Relaxed structures from a DFT study of a free-standing 2.22 nm thick (111) film of Ir (Fm-3m); 10 atomic layers

They can include metastable forms, forms that only their symmetry keeps from distorting, and reference structures, such as a clean host or a free molecule. Many lattices were held, and may come from another functional.

A film (10 Ir atoms), relaxed in PBEsol:
10
Lattice="2.724 0 0 1.362 2.3591 0 0 0 35" pbc="T T F"
Ir 0 0 7.62
Ir 2.724 1.573 9.777
Ir 1.362 0.786 11.974
Ir 0 0 14.187
Ir 2.724 1.573 16.395
Ir 1.362 0.786 18.605
Ir 0 0 20.813
Ir 2.724 1.573 23.026
Ir 1.362 0.786 25.223
Ir 0 0 27.38

A film (10 Ir atoms), relaxed in r2SCAN:
10
Lattice="2.724 0 0 1.362 2.3591 0 0 0 35" pbc="T T F"
Ir 0 0 7.549
Ir 2.724 1.573 9.722
Ir 1.362 0.786 11.934
Ir 0 0 14.167
Ir 2.724 1.573 16.387
Ir 1.362 0.786 18.613
Ir 0 0 20.833
Ir 2.724 1.573 23.066
Ir 1.362 0.786 25.278
Ir 0 0 27.451
